Relaxed structures from a DFT study of RuCp2 adsorbed on Si(100)-(2×1), with one F on each dimer atom

They can include metastable forms and reference structures, such as a clean host or a free molecule. Learned potentials proposed many of the starting structures, and made any amorphous part.

A slab (C10F8H26RuSi56), relaxed in r2SCAN+rVV10 with the first 32 atoms held:
101
Lattice="10.8715 0 0 0 10.8715 0 0 0 31" pbc="T T F"
H 0.805 0.805 5.004
H 6.24 0.804 5
H 1.912 1.912 5.004
H 7.35 1.914 5
H 3.523 3.523 5.004
H 8.957 3.522 5
H 4.63 4.63 5.004
H 10.068 4.632 5
H 0.804 6.24 5
H 6.241 6.241 5.004
H 7.348 7.348 5.004
H 1.914 7.35 5
H 3.522 8.957 5
H 8.959 8.959 5.004
H 4.632 10.068 5
H 10.066 10.066 5.004
Si 0 0 5.927
Si 5.436 0 5.927
Si 2.718 2.718 5.927
Si 8.154 2.718 5.927
Si 0 5.436 5.927
Si 5.436 5.436 5.927
Si 2.718 8.154 5.927
Si 8.154 8.154 5.927
Si 4.077 1.359 7.286
Si 9.513 1.359 7.286
Si 1.359 4.077 7.286
Si 6.795 4.077 7.286
Si 4.077 6.795 7.286
Si 9.513 6.795 7.286
Si 1.359 9.513 7.286
Si 6.795 9.513 7.286
Si 8.133 0.021 8.643
Si 5.455 2.699 8.643
Si 10.851 2.738 8.643
Si 8.175 5.416 8.643
Si 2.699 5.455 8.643
Si 0.021 8.133 8.643
Si 5.416 8.175 8.642
Si 2.738 10.851 8.643
Si 1.357 1.357 9.928
Si 4.077 4.077 9.93
Si 6.797 6.797 9.928
Si 9.512 9.513 9.928
Si 6.794 1.36 10.07
Si 9.513 4.077 10.07
Si 1.36 6.794 10.07
Si 4.077 9.513 10.07
Si 2.715 2.716 11.252
Si 5.439 5.438 11.252
Si 8.155 8.155 11.255
Si 10.87 10.87 11.255
Si 5.434 0.003 11.463
Si 8.151 2.72 11.463
Si 0.003 5.434 11.463
Si 2.721 8.151 11.463
Si 9.568 1.302 12.724
Si 4.013 1.419 12.726
Si 1.419 4.013 12.726
Si 6.735 4.141 12.726
Si 4.141 6.735 12.726
Si 9.457 6.852 12.724
Si 6.852 9.457 12.725
Si 1.302 9.568 12.724
Si 2.213 0.498 13.933
Si 0.497 2.213 13.933
Si 4.941 3.212 13.937
Si 3.213 4.941 13.938
Si 7.656 5.941 13.933
Si 5.941 7.656 13.933
Si 10.369 8.657 13.928
Si 8.657 10.369 13.928
F 2.62 0.071 15.424
F 0.07 2.62 15.424
F 5.426 2.726 15.386
F 2.729 5.426 15.387
F 8.083 5.533 15.424
F 5.533 8.081 15.425
F 10.759 8.266 15.434
F 8.266 10.759 15.434
H 2.776 2.784 16.128
H 5.367 5.372 16.133
C 2.79 2.793 17.208
C 5.361 5.35 17.214
H 4.325 1.239 17.694
H 6.901 3.797 17.687
H 1.253 4.341 17.709
H 3.828 6.898 17.727
C 3.61 1.969 18.038
C 1.978 3.616 18.045
C 6.178 4.518 18.036
C 4.546 6.165 18.057
Ru 4.079 4.065 18.409
C 3.302 2.284 19.396
C 2.296 3.299 19.401
C 5.87 4.82 19.397
C 4.863 5.835 19.41
H 3.751 1.832 20.267
H 1.853 3.748 20.277
H 6.319 4.361 20.264
H 4.42 6.277 20.29

A slab (C10F8H26RuSi56), relaxed in r2SCAN+rVV10 with the first 32 atoms held:
101
Lattice="10.8715 0 0 0 10.8715 0 0 0 31" pbc="T T F"
H 0.805 0.805 5.004
H 6.24 0.804 5
H 1.912 1.912 5.004
H 7.35 1.914 5
H 3.523 3.523 5.004
H 8.957 3.522 5
H 4.63 4.63 5.004
H 10.068 4.632 5
H 0.804 6.24 5
H 6.241 6.241 5.004
H 7.348 7.348 5.004
H 1.914 7.35 5
H 3.522 8.957 5
H 8.959 8.959 5.004
H 4.632 10.068 5
H 10.066 10.066 5.004
Si 0 0 5.927
Si 5.436 0 5.927
Si 2.718 2.718 5.927
Si 8.154 2.718 5.927
Si 0 5.436 5.927
Si 5.436 5.436 5.927
Si 2.718 8.154 5.927
Si 8.154 8.154 5.927
Si 4.077 1.359 7.286
Si 9.513 1.359 7.286
Si 1.359 4.077 7.286
Si 6.795 4.077 7.286
Si 4.077 6.795 7.286
Si 9.513 6.795 7.286
Si 1.359 9.513 7.286
Si 6.795 9.513 7.286
Si 8.133 0.018 8.643
Si 5.455 2.695 8.641
Si 10.853 2.739 8.642
Si 8.174 5.42 8.643
Si 2.697 5.455 8.642
Si 0.016 8.134 8.643
Si 5.418 8.174 8.643
Si 2.741 10.852 8.641
Si 1.365 1.362 9.926
Si 4.075 4.071 9.926
Si 6.798 6.8 9.934
Si 9.508 9.509 9.935
Si 6.793 1.356 10.069
Si 9.514 4.082 10.066
Si 1.355 6.794 10.066
Si 4.081 9.515 10.069
Si 0.006 0 11.242
Si 5.436 5.431 11.242
Si 2.719 2.717 11.262
Si 8.149 8.158 11.277
Si 8.153 2.72 11.449
Si 2.716 8.154 11.449
Si 10.869 5.439 11.465
Si 5.437 10.87 11.47
Si 9.576 1.307 12.701
Si 4.022 1.415 12.737
Si 1.414 4.022 12.73
Si 6.737 4.132 12.714
Si 4.129 6.731 12.701
Si 9.456 6.852 12.744
Si 1.304 9.57 12.714
Si 6.846 9.462 12.757
Si 2.209 0.5 13.926
Si 0.499 2.213 13.922
Si 4.936 3.228 13.927
Si 3.223 4.938 13.923
Si 7.641 5.932 13.929
Si 5.918 7.636 13.923
Si 10.377 8.667 13.929
Si 8.673 10.389 13.923
F 2.58 0.093 15.432
F 0.094 2.592 15.426
F 5.342 2.858 15.432
F 2.843 5.343 15.427
F 8.009 5.511 15.432
F 5.454 7.975 15.419
F 10.796 8.299 15.432
F 8.335 10.853 15.419
H 5.611 10.711 15.907
H 8.126 8.174 16.269
C 5.53 10.794 16.981
C 8.048 8.253 17.344
H 7.044 1.496 17.474
H 3.943 9.298 17.48
C 6.291 0.801 17.811
H 6.467 6.748 17.842
H 9.57 9.819 17.839
C 4.646 10.044 17.814
C 7.172 7.493 18.176
C 8.819 9.122 18.175
Ru 6.706 9.61 18.374
C 5.875 0.595 19.161
C 4.86 10.461 19.163
C 7.401 7.894 19.528
C 8.417 8.899 19.527
H 6.26 1.109 20.028
H 4.343 10.083 20.032
H 6.896 7.504 20.398
H 8.813 9.402 20.396
